Relaxed point defects in KMgP (P4/nmm)

Each is one defect in a periodic cell, named by the atoms that it adds and removes. Nearby atoms may have rearranged, and its site needn't be the most stable one. Unless it was free, the lattice is the bulk crystal's, which may come from another functional.

Mg in place of one P atom (K16Mg17P15, charge +1), relaxed in r2SCAN:
48
Lattice="0 8.8937 -7.5666 8.8937 0 -7.5666 -8.8937 0 -7.5666" pbc="T T T"
K -1.222 7.68 -19.889
K 1.114 5.717 -17.923
P -1.135 3.361 -16.633
P -5.526 7.751 -16.643
P -1.12 7.771 -16.45
P 3.346 7.769 -16.436
Mg 1.115 3.409 -15.41
Mg -3.319 3.348 -15.135
Mg -1.128 5.545 -15.135
Mg 3.35 5.549 -15.117
Mg -5.543 5.574 -15.14
Mg 1.11 7.746 -15.08
Mg -3.348 7.765 -15.138
Mg 5.569 7.767 -15.125
P 1.107 5.432 -13.772
P -3.335 5.558 -13.734
P 5.561 5.559 -13.719
Mg 1.114 1.11 -13.235
K -5.542 3.352 -12.425
K -1.127 7.766 -12.422
K 3.345 7.777 -12.424
K 3.442 3.445 -12.314
K -1.237 3.457 -12.296
K -5.434 7.657 -12.302
K -3.176 1.111 -10.358
K 5.405 1.107 -10.355
K 1.11 5.4 -10.358
K -3.338 5.554 -10.255
K 5.562 5.556 -10.29
K 1.11 1.116 -9.899
P -5.521 3.373 -9.062
P -1.156 7.737 -9.077
P -1.125 3.346 -8.869
P 3.347 3.346 -8.883
Mg 1.108 7.722 -7.852
Mg -5.491 1.107 -7.846
Mg 7.714 1.1 -7.848
Mg -3.347 3.348 -7.552
Mg -1.126 5.57 -7.561
Mg -1.148 1.109 -7.514
Mg 3.373 1.115 -7.515
Mg 1.115 3.372 -7.514
P -3.463 1.107 -6.207
P 1.113 1.112 -6.163
P 5.687 1.112 -6.207
P 1.113 5.692 -6.21
K -1.116 3.344 -4.861
K 1.113 1.115 -2.851
